Relaxed point defects in WSeTe (P63mc)

Each is one defect in a periodic cell, named by the atoms that it adds and removes. Nearby atoms may have rearranged, and its site needn't be the most stable one. Unless it was free, the lattice is the bulk crystal's, which may come from another functional.

Se in place of one W atom (Se19Te18W17, charge +1, atomic moments summing to 0.9 μB), relaxed in r2SCAN+rVV10:
54
Lattice="10.2481 0 0 5.1241 8.8751 0 0 0 13.6441" pbc="T T T"
Se 2.009 0.943 1.672
Se 5.159 0.94 1.689
Se 8.285 0.935 1.683
Se 3.362 3.945 1.835
Se 6.847 3.974 1.837
Se 5.112 6.903 1.782
Se 8.579 6.902 1.812
Se 11.917 6.928 1.763
Se 10.252 3.914 2.054
Se 10.272 1.091 3.243
W 3.599 1.919 3.387
W 6.665 1.96 3.388
W 5.088 4.934 3.401
W 11.929 5.061 3.427
W 13.577 7.84 3.387
W 6.879 7.896 3.375
W 10.273 7.923 3.448
W 8.533 5.017 3.461
Te 8.453 1.035 5.236
Te 3.38 3.954 5.242
Te 1.819 1.043 5.26
Te 6.809 3.975 5.265
Te 5.119 6.928 5.252
Te 8.529 6.959 5.308
Te 5.147 0.978 5.386
Te 10.223 4.097 5.409
Te 11.945 6.925 5.365
Se 3.415 1.967 8.622
Se 6.839 1.966 8.621
Se 10.251 1.968 8.62
Se 5.123 4.924 8.616
Se 8.538 4.924 8.619
Se 11.96 4.922 8.621
Se 6.831 7.888 8.62
Se 10.25 7.881 8.621
Se 13.669 7.889 8.618
W 1.712 0.986 10.228
W 5.131 0.984 10.221
W 8.55 0.986 10.227
W 3.422 3.945 10.228
W 6.836 3.947 10.226
W 10.253 3.945 10.224
W 5.13 6.9 10.221
W 8.543 6.898 10.222
W 11.966 6.898 10.222
Te 3.422 1.967 12.076
Te 6.833 1.968 12.074
Te 10.25 1.97 12.086
Te 5.124 4.925 12.083
Te 8.544 4.924 12.085
Te 11.953 4.924 12.085
Te 6.833 7.879 12.077
Te 10.25 7.879 12.071
Te 13.667 7.881 12.076

Se in place of one W atom (Se19Te18W17, charge +3, atomic moments summing to 0.9 μB), loosely relaxed in r2SCAN+rVV10:
54
Lattice="10.2481 0 0 5.1241 8.8751 0 0 0 13.6441" pbc="T T T"
Se 5.148 0.95 1.756
Se 8.427 0.907 1.84
Se 8.615 6.956 1.763
Se 11.925 6.952 1.765
Se 1.852 0.874 1.851
Se 3.357 3.91 1.892
Se 6.84 3.952 1.877
Se 10.227 4.14 1.852
Se 5.134 6.881 1.869
Se 10.292 2.036 3.388
W 3.598 1.898 3.468
W 6.679 1.951 3.463
W 5.097 4.901 3.46
W 8.467 5.113 3.461
W 11.984 5.124 3.464
W 6.935 7.738 3.455
W 13.582 7.762 3.454
W 10.274 7.918 3.493
Te 1.771 0.914 5.276
Te 8.531 0.972 5.254
Te 3.362 3.918 5.302
Te 6.838 3.949 5.309
Te 10.224 4.056 5.287
Te 5.128 6.889 5.306
Te 5.151 0.986 5.448
Te 8.585 6.94 5.447
Te 11.965 6.936 5.44
Se 3.4 1.965 8.573
Se 6.836 1.967 8.574
Se 10.242 1.97 8.579
Se 5.113 4.926 8.577
Se 8.541 4.922 8.575
Se 11.941 4.921 8.573
Se 6.821 7.896 8.578
Se 10.244 7.892 8.589
Se 13.661 7.898 8.574
W 1.704 0.992 10.171
W 5.125 1.003 10.159
W 8.544 0.991 10.171
W 3.41 3.945 10.158
W 6.834 3.947 10.157
W 10.247 3.948 10.169
W 5.121 6.911 10.158
W 8.533 6.904 10.156
W 11.965 6.903 10.156
Te 3.411 1.976 12.028
Te 6.828 1.977 12.028
Te 10.242 1.974 12.04
Te 5.116 4.93 12.019
Te 8.53 4.933 12.023
Te 11.954 4.933 12.026
Te 6.825 7.886 12.028
Te 10.246 7.89 12.01
Te 13.66 7.887 12.029

Se in place of one W atom (Se19Te18W17, charge -1, atomic moments summing to 0.8 μB), relaxed in r2SCAN+rVV10:
54
Lattice="10.2481 0 0 5.1241 8.8751 0 0 0 13.6441" pbc="T T T"
Se 1.871 0.776 1.66
Se 5.143 0.958 1.739
Se 10.134 4.217 1.651
Se 8.58 6.943 1.733
Se 3.388 3.928 1.791
Se 6.823 3.921 1.808
Se 5.098 6.898 1.8
Se 11.936 6.941 1.755
Se 8.527 0.977 1.913
Se 10.998 2.426 3.238
W 3.471 1.873 3.372
W 6.753 1.928 3.403
W 5.105 4.917 3.377
W 8.488 5.044 3.372
W 11.885 5.015 3.369
W 6.887 7.79 3.374
W 13.604 7.841 3.4
W 10.252 7.907 3.418
Te 1.709 0.884 5.248
Te 3.372 3.922 5.207
Te 6.814 3.93 5.219
Te 5.098 6.885 5.227
Te 8.452 0.931 5.348
Te 5.122 0.981 5.316
Te 10.154 4.02 5.264
Te 8.557 6.923 5.306
Te 11.949 6.907 5.298
Se 3.4 1.965 8.638
Se 6.823 1.966 8.639
Se 10.233 1.965 8.641
Se 5.111 4.925 8.636
Se 8.526 4.921 8.639
Se 11.941 4.922 8.638
Se 6.814 7.884 8.639
Se 10.239 7.886 8.64
Se 13.654 7.886 8.637
W 1.698 0.985 10.25
W 5.119 0.99 10.247
W 8.53 0.983 10.25
W 3.408 3.942 10.243
W 6.82 3.938 10.247
W 5.11 6.9 10.249
W 8.531 6.901 10.241
W 11.955 6.902 10.244
W 10.24 3.942 10.25
Te 3.407 1.97 12.102
Te 6.824 1.964 12.115
Te 10.235 1.967 12.113
Te 5.11 4.923 12.107
Te 8.521 4.927 12.095
Te 11.95 4.926 12.101
Te 6.819 7.878 12.099
Te 10.238 7.883 12.096
Te 13.652 7.887 12.114

Se in place of one W atom (Se19Te18W17, charge -3, atomic moments summing to 0.8 μB), relaxed in r2SCAN+rVV10:
54
Lattice="10.2481 0 0 5.1241 8.8751 0 0 0 13.6441" pbc="T T T"
Se 1.986 0.959 1.637
Se 8.28 0.967 1.641
Se 5.142 0.943 1.683
Se 11.919 6.907 1.717
Se 3.379 3.941 1.796
Se 6.814 3.968 1.765
Se 10.232 3.977 1.8
Se 5.119 6.933 1.795
Se 8.582 6.899 1.757
Se 10.264 0.976 3.292
W 3.561 1.92 3.365
W 6.687 1.974 3.356
W 5.104 4.931 3.36
W 8.522 4.966 3.354
W 11.911 5.009 3.364
W 6.958 7.928 3.361
W 10.274 7.903 3.394
W 13.515 7.898 3.365
Te 3.382 3.959 5.191
Te 6.818 3.982 5.209
Te 10.225 3.957 5.241
Te 5.125 6.937 5.186
Te 8.559 6.875 5.243
Te 1.859 0.986 5.322
Te 5.149 0.957 5.319
Te 8.415 1.005 5.303
Te 11.943 6.887 5.287
Se 11.957 4.935 8.645
Se 6.833 7.89 8.648
Se 3.415 1.982 8.662
Se 6.84 1.985 8.662
Se 10.257 1.987 8.677
Se 5.124 4.943 8.655
Se 8.543 4.94 8.654
Se 10.251 7.894 8.671
Se 13.661 7.894 8.653
W 1.727 0.975 10.273
W 5.133 1.01 10.271
W 8.544 0.985 10.269
W 3.411 3.965 10.268
W 6.843 3.964 10.267
W 10.261 3.985 10.277
W 5.129 6.92 10.266
W 8.531 6.906 10.27
W 11.972 6.891 10.269
Te 3.424 1.987 12.131
Te 6.843 1.986 12.13
Te 10.256 1.983 12.122
Te 5.126 4.944 12.131
Te 8.54 4.94 12.146
Te 6.836 7.887 12.142
Te 10.253 7.898 12.125
Te 13.662 7.894 12.135
Te 11.962 4.939 12.152

Te in place of one W atom (Se18Te19W17, charge +2), relaxed in r2SCAN+rVV10:
54
Lattice="10.2481 0 0 5.1241 8.8751 0 0 0 13.6441" pbc="T T T"
Se 1.967 0.705 1.633
Se 10.131 4.332 1.635
Se 8.614 6.957 1.702
Se 5.154 0.953 1.802
Se 3.432 3.957 1.793
Se 11.932 6.951 1.804
Se 6.835 3.906 1.876
Se 5.09 6.919 1.86
Se 8.489 0.947 2.037
Te 10.84 2.33 3.131
W 3.492 1.949 3.391
W 5.127 4.935 3.441
W 11.966 5.015 3.392
W 8.437 5.139 3.416
W 6.948 7.695 3.415
W 6.708 1.925 3.508
W 13.57 7.804 3.482
W 10.225 7.887 3.48
Te 1.75 0.836 5.259
Te 3.376 3.932 5.267
Te 6.826 3.945 5.305
Te 10.147 4.08 5.275
Te 5.112 6.894 5.305
Te 8.413 0.92 5.397
Te 5.053 0.976 5.399
Te 8.559 6.918 5.421
Te 11.922 6.876 5.391
Se 3.4 1.971 8.599
Se 6.826 1.963 8.598
Se 10.238 1.968 8.6
Se 5.113 4.923 8.598
Se 8.534 4.919 8.601
Se 11.941 4.918 8.599
Se 6.817 7.887 8.601
Se 10.241 7.887 8.602
Se 13.658 7.885 8.602
W 1.699 0.989 10.206
W 5.121 0.993 10.197
W 8.536 0.985 10.202
W 3.41 3.944 10.201
W 6.822 3.939 10.198
W 10.244 3.939 10.207
W 5.117 6.898 10.203
W 8.534 6.899 10.194
W 11.954 6.902 10.197
Te 8.521 4.925 12.046
Te 6.82 7.877 12.046
Te 10.238 7.884 12.043
Te 3.409 1.968 12.054
Te 6.824 1.964 12.062
Te 10.234 1.965 12.069
Te 5.114 4.923 12.061
Te 11.949 4.927 12.054
Te 13.652 7.885 12.061

Te in place of one W atom (Se18Te19W17, charge -2), loosely relaxed in r2SCAN+rVV10:
54
Lattice="10.2481 0 0 5.1241 8.8751 0 0 0 13.6441" pbc="T T T"
Se 1.993 0.888 1.619
Se 8.303 0.897 1.671
Se 5.15 0.952 1.677
Se 10.236 4.077 1.742
Se 11.926 6.93 1.706
Se 3.373 3.92 1.805
Se 6.813 3.955 1.778
Se 5.117 6.919 1.789
Se 8.562 6.918 1.785
Te 10.311 1.591 3.267
W 3.572 1.9 3.383
W 6.673 1.97 3.376
W 5.094 4.929 3.37
W 8.524 4.973 3.354
W 11.94 5.055 3.368
W 13.565 7.805 3.382
W 6.879 7.899 3.373
W 10.283 7.923 3.402
Te 3.372 3.933 5.201
Te 6.827 3.966 5.212
Te 10.234 4.018 5.24
Te 5.123 6.919 5.221
Te 8.551 6.887 5.226
Te 8.393 0.921 5.332
Te 5.154 0.967 5.346
Te 11.94 6.898 5.313
Te 1.894 0.917 5.37
Se 5.122 4.926 8.644
Se 3.416 1.969 8.658
Se 6.837 1.97 8.659
Se 10.25 1.97 8.658
Se 8.545 4.921 8.653
Se 11.95 4.922 8.653
Se 6.831 7.878 8.655
Se 10.246 7.881 8.654
Se 13.664 7.885 8.654
W 1.712 0.983 10.264
W 5.129 0.984 10.262
W 8.549 0.985 10.265
W 3.421 3.949 10.261
W 10.251 3.945 10.273
W 6.833 3.951 10.261
W 5.126 6.893 10.261
W 8.544 6.893 10.262
W 11.96 6.898 10.261
Te 3.421 1.971 12.116
Te 6.835 1.972 12.118
Te 10.251 1.965 12.132
Te 5.124 4.926 12.132
Te 8.536 4.924 12.131
Te 11.959 4.927 12.128
Te 6.831 7.876 12.117
Te 10.248 7.881 12.119
Te 13.666 7.881 12.119

Te in place of one W atom (Se18Te19W17, charge +1, atomic moments summing to 0.8 μB), relaxed in r2SCAN+rVV10:
54
Lattice="10.2481 0 0 5.1241 8.8751 0 0 0 13.6441" pbc="T T T"
Se 1.962 0.718 1.629
Se 10.14 4.317 1.632
Se 8.609 6.952 1.727
Se 5.149 0.954 1.78
Se 3.412 3.948 1.787
Se 11.934 6.95 1.791
Se 6.831 3.92 1.862
Se 5.095 6.91 1.855
Se 8.492 0.957 2.024
Te 10.833 2.323 3.148
W 3.494 1.935 3.389
W 5.104 4.919 3.425
W 11.952 5.016 3.39
W 8.469 5.104 3.41
W 6.936 7.738 3.405
W 6.711 1.93 3.474
W 13.574 7.81 3.47
W 10.239 7.897 3.468
Te 1.767 0.841 5.267
Te 3.37 3.924 5.262
Te 6.819 3.946 5.279
Te 10.153 4.078 5.28
Te 5.114 6.889 5.28
Te 8.403 0.909 5.391
Te 5.083 0.98 5.386
Te 8.563 6.922 5.383
Te 11.928 6.881 5.377
Se 3.4 1.967 8.608
Se 6.824 1.968 8.608
Se 10.238 1.966 8.606
Se 5.112 4.925 8.602
Se 8.531 4.92 8.608
Se 11.941 4.92 8.606
Se 6.818 7.887 8.608
Se 10.241 7.888 8.608
Se 13.655 7.885 8.608
W 1.698 0.987 10.216
W 5.119 0.99 10.21
W 8.535 0.987 10.213
W 3.411 3.944 10.209
W 6.82 3.941 10.21
W 10.242 3.938 10.215
W 5.114 6.898 10.211
W 8.533 6.903 10.205
W 11.953 6.902 10.208
Te 3.408 1.97 12.065
Te 6.824 1.966 12.073
Te 10.235 1.966 12.078
Te 5.112 4.925 12.07
Te 8.521 4.927 12.055
Te 11.949 4.927 12.062
Te 6.819 7.876 12.058
Te 10.239 7.884 12.058
Te 13.652 7.886 12.071

Te in place of one W atom (Se18Te19W17, charge -1, atomic moments summing to 0.8 μB), loosely relaxed in r2SCAN+rVV10:
54
Lattice="10.2481 0 0 5.1241 8.8751 0 0 0 13.6441" pbc="T T T"
Se 1.999 0.879 1.602
Se 5.122 0.948 1.699
Se 8.299 0.904 1.708
Se 11.923 6.927 1.719
Se 3.386 3.927 1.809
Se 6.833 3.946 1.81
Se 10.229 4.087 1.763
Se 5.116 6.912 1.8
Se 8.553 6.939 1.799
Te 10.368 1.538 3.289
W 3.54 1.916 3.4
W 6.649 1.94 3.391
W 5.099 4.924 3.387
W 8.555 5.003 3.368
W 11.963 5.046 3.38
W 13.567 7.795 3.392
W 6.865 7.91 3.39
W 10.277 7.921 3.419
Te 3.377 3.938 5.223
Te 6.842 3.96 5.217
Te 10.23 4.02 5.232
Te 5.119 6.917 5.24
Te 8.543 6.907 5.249
Te 8.39 0.926 5.31
Te 11.938 6.898 5.328
Te 1.892 0.911 5.422
Te 5.124 0.965 5.36
Se 3.415 1.971 8.647
Se 6.837 1.969 8.643
Se 10.248 1.97 8.644
Se 5.124 4.926 8.633
Se 8.545 4.923 8.639
Se 11.95 4.923 8.639
Se 6.831 7.88 8.643
Se 10.247 7.881 8.641
Se 13.665 7.886 8.641
W 5.131 0.985 10.246
W 6.836 3.949 10.247
W 3.42 3.951 10.247
W 5.127 6.896 10.247
W 8.544 6.896 10.248
W 11.962 6.898 10.246
W 1.71 0.984 10.251
W 8.547 0.986 10.251
W 10.252 3.945 10.257
Te 3.421 1.973 12.097
Te 6.833 1.971 12.103
Te 10.249 1.967 12.116
Te 5.126 4.926 12.111
Te 8.537 4.926 12.114
Te 11.959 4.927 12.111
Te 6.831 7.877 12.101
Te 10.25 7.881 12.101
Te 13.666 7.882 12.105

W in place of one Se atom (Se17Te18W19, charge -2, atomic moments summing to 1.6 μB), relaxed in r2SCAN+rVV10:
54
Lattice="10.2481 0 0 5.1241 8.8751 0 0 0 13.6441" pbc="T T T"
Se 5.062 0.932 1.726
Se 8.604 1.003 1.689
Se 3.335 3.921 1.733
Se 10.221 4.037 1.705
Se 8.59 6.837 1.715
Se 5.172 6.93 1.686
Se 11.93 6.892 1.746
Se 6.866 3.962 1.786
W 1.068 0.62 2.076
W 3.23 1.86 3.196
W 6.842 1.946 3.322
W 5.109 4.947 3.326
W 13.661 7.869 3.284
W 10.153 2.261 3.44
W 11.865 4.931 3.368
W 8.599 4.962 3.429
W 7.002 7.649 3.447
W 10.198 7.819 3.365
Te 1.615 0.931 5.131
Te 5.044 1.007 5.112
Te 3.391 3.862 5.114
Te 8.515 0.97 5.189
Te 6.794 3.919 5.179
Te 5.089 6.872 5.205
Te 11.988 6.928 5.194
Te 10.265 4.046 5.404
Te 8.632 6.871 5.398
Se 3.445 1.99 8.665
Se 6.861 1.988 8.655
Se 10.279 1.986 8.656
Se 8.568 4.949 8.669
Se 5.15 4.951 8.658
Se 11.995 4.954 8.656
Se 6.857 7.912 8.654
Se 10.282 7.915 8.66
Se 13.702 7.913 8.676
W 1.736 1.005 10.272
W 5.164 1.01 10.273
W 8.575 1.023 10.279
W 3.449 3.972 10.271
W 6.853 3.958 10.266
W 10.297 3.961 10.262
W 5.173 6.924 10.278
W 8.568 6.944 10.264
W 11.986 6.925 10.269
Te 3.444 1.99 12.142
Te 6.86 1.998 12.138
Te 10.294 1.991 12.148
Te 5.156 4.944 12.133
Te 8.569 4.95 12.105
Te 11.988 4.954 12.128
Te 10.28 7.909 12.129
Te 13.695 7.909 12.128
Te 6.868 7.927 12.153

W in place of one Se atom (Se17Te18W19, charge -1, atomic moments summing to 0.8 μB), relaxed in r2SCAN+rVV10:
54
Lattice="10.2481 0 0 5.1241 8.8751 0 0 0 13.6441" pbc="T T T"
Se 5.064 0.934 1.734
Se 8.593 1.016 1.697
Se 3.331 3.917 1.742
Se 10.217 4.041 1.719
Se 8.59 6.837 1.734
Se 5.169 6.911 1.688
Se 11.949 6.901 1.733
Se 6.855 3.958 1.776
W 1.049 0.616 2.099
W 3.259 1.874 3.233
W 6.824 1.964 3.337
W 5.108 4.923 3.339
W 13.668 7.876 3.292
W 10.15 2.257 3.447
W 8.566 4.942 3.436
W 11.875 4.955 3.372
W 10.232 7.82 3.369
W 6.983 7.65 3.453
Te 1.612 0.931 5.139
Te 5.049 0.998 5.13
Te 3.382 3.868 5.13
Te 8.514 0.977 5.199
Te 6.785 3.916 5.209
Te 5.087 6.867 5.215
Te 12 6.933 5.207
Te 10.264 4.053 5.401
Te 8.634 6.872 5.385
Se 6.862 1.987 8.649
Se 10.277 1.988 8.648
Se 6.857 7.907 8.646
Se 3.448 1.99 8.657
Se 8.568 4.948 8.662
Se 5.152 4.951 8.651
Se 11.994 4.955 8.651
Se 10.288 7.912 8.653
Se 13.702 7.913 8.669
W 1.736 1.003 10.256
W 5.167 1.006 10.265
W 8.576 1.023 10.27
W 3.45 3.974 10.264
W 6.854 3.957 10.259
W 10.296 3.962 10.255
W 5.172 6.924 10.27
W 8.574 6.942 10.255
W 11.99 6.925 10.266
Te 3.443 1.988 12.118
Te 6.861 1.995 12.128
Te 10.294 1.992 12.13
Te 5.156 4.945 12.125
Te 8.569 4.95 12.097
Te 11.989 4.951 12.12
Te 6.871 7.923 12.13
Te 10.28 7.907 12.122
Te 13.699 7.911 12.121

W in place of one Te atom (Se18Te17W19, charge -2), relaxed in r2SCAN+rVV10:
54
Lattice="10.2481 0 0 5.1241 8.8751 0 0 0 13.6441" pbc="T T T"
Se 10.275 4.098 1.646
Se 8.696 6.85 1.659
Se 1.622 0.933 1.799
Se 8.519 0.974 1.81
Se 6.821 3.934 1.818
Se 5.082 6.865 1.791
Se 12.015 6.941 1.817
Se 5.086 0.991 1.858
Se 3.391 3.895 1.874
W 10.161 2.217 3.297
W 6.967 7.666 3.278
W 6.843 1.964 3.419
W 5.125 4.936 3.42
W 8.59 4.946 3.375
W 11.9 4.971 3.415
W 10.268 7.84 3.417
W 3.273 1.863 3.464
W 13.673 7.879 3.486
W 1.061 0.596 4.632
Te 5.049 0.963 5.275
Te 3.352 3.874 5.26
Te 6.844 3.945 5.251
Te 10.262 3.971 5.3
Te 8.562 6.905 5.28
Te 11.96 6.904 5.307
Te 8.589 1.008 5.363
Te 5.169 6.916 5.369
Se 3.426 1.986 8.641
Se 6.849 1.995 8.634
Se 10.282 1.985 8.63
Se 11.981 4.947 8.633
Se 5.146 4.953 8.631
Se 6.85 7.925 8.626
Se 10.269 7.914 8.634
Se 13.694 7.915 8.638
Se 8.564 4.952 8.652
W 5.151 1.011 10.245
W 8.57 1.024 10.244
W 3.444 3.972 10.244
W 6.844 3.963 10.245
W 10.29 3.954 10.249
W 5.165 6.926 10.246
W 11.98 6.923 10.236
W 8.556 6.951 10.247
W 1.723 1.001 10.26
Te 3.44 1.994 12.121
Te 6.85 1.994 12.112
Te 10.27 1.991 12.12
Te 5.144 4.947 12.111
Te 8.558 4.952 12.085
Te 11.989 4.958 12.104
Te 6.853 7.911 12.125
Te 10.277 7.912 12.101
Te 13.686 7.911 12.094

W in place of one Te atom (Se18Te17W19, charge +1, atomic moments summing to 0.8 μB), relaxed in r2SCAN+rVV10:
54
Lattice="10.2481 0 0 5.1241 8.8751 0 0 0 13.6441" pbc="T T T"
Se 1.714 0.959 1.662
Se 11.97 6.881 1.813
Se 5.144 0.935 1.897
Se 8.543 0.946 1.9
Se 3.401 3.939 1.898
Se 6.843 3.929 1.877
Se 10.265 3.933 1.892
Se 5.104 6.884 1.894
Se 8.577 6.877 1.885
W 6.847 8 3.446
W 3.261 1.85 3.464
W 10.394 1.872 3.462
W 6.829 1.956 3.472
W 5.129 4.895 3.477
W 8.534 4.9 3.493
W 11.95 4.99 3.487
W 10.319 7.819 3.483
W 13.614 7.836 3.482
W 1.722 0.928 5.181
Te 5.075 0.941 5.312
Te 8.589 0.959 5.319
Te 3.366 3.878 5.312
Te 10.296 3.882 5.332
Te 5.143 6.922 5.32
Te 8.54 6.933 5.336
Te 6.831 3.918 5.355
Te 11.974 6.888 5.412
Se 3.389 1.969 8.601
Se 6.826 1.98 8.599
Se 10.262 1.971 8.601
Se 5.118 4.939 8.596
Se 8.537 4.94 8.599
Se 11.953 4.938 8.601
Se 6.827 7.924 8.596
Se 10.243 7.902 8.6
Se 13.663 7.902 8.601
W 1.706 1.001 10.231
W 5.12 1.002 10.201
W 8.543 1.003 10.201
W 3.415 3.954 10.2
W 6.83 3.959 10.2
W 10.251 3.955 10.202
W 5.127 6.919 10.198
W 8.539 6.922 10.198
W 11.957 6.919 10.2
Te 3.421 1.988 12.07
Te 6.827 1.984 12.059
Te 10.234 1.989 12.071
Te 5.119 4.942 12.058
Te 8.535 4.943 12.056
Te 11.953 4.942 12.058
Te 6.826 7.887 12.066
Te 10.243 7.9 12.058
Te 13.664 7.902 12.058

W in place of one Te atom (Se18Te17W19, charge -1, atomic moments summing to 0.7 μB), relaxed in r2SCAN+rVV10:
54
Lattice="10.2481 0 0 5.1241 8.8751 0 0 0 13.6441" pbc="T T T"
Se 10.275 4.102 1.655
Se 8.69 6.851 1.664
Se 1.61 0.924 1.838
Se 8.517 0.981 1.807
Se 6.821 3.936 1.829
Se 5.087 6.863 1.791
Se 12.012 6.936 1.817
Se 5.081 0.985 1.864
Se 3.386 3.891 1.874
W 10.148 2.233 3.31
W 6.972 7.646 3.293
W 6.833 1.957 3.424
W 5.109 4.93 3.425
W 8.596 4.956 3.383
W 11.906 4.973 3.423
W 10.269 7.836 3.423
W 3.282 1.872 3.471
W 13.672 7.882 3.467
W 1.105 0.627 4.651
Te 6.844 3.947 5.249
Te 5.046 0.96 5.282
Te 8.593 1.02 5.323
Te 3.346 3.872 5.272
Te 10.262 3.986 5.311
Te 5.173 6.913 5.328
Te 8.572 6.901 5.293
Te 11.972 6.912 5.311
Se 3.427 1.986 8.637
Se 6.849 1.992 8.632
Se 10.28 1.99 8.635
Se 5.144 4.948 8.631
Se 8.56 4.949 8.643
Se 11.978 4.947 8.634
Se 6.855 7.918 8.633
Se 10.267 7.912 8.634
Se 13.694 7.914 8.635
W 5.148 1.012 10.241
W 8.566 1.02 10.241
W 3.442 3.966 10.241
W 6.848 3.963 10.241
W 10.279 3.964 10.245
W 5.158 6.923 10.241
W 8.563 6.934 10.244
W 11.983 6.927 10.234
W 1.73 1.007 10.255
Te 3.437 1.991 12.11
Te 6.85 1.991 12.106
Te 10.266 1.993 12.109
Te 5.143 4.946 12.105
Te 8.554 4.948 12.092
Te 11.984 4.955 12.096
Te 6.853 7.905 12.109
Te 10.276 7.91 12.096
Te 13.688 7.91 12.091
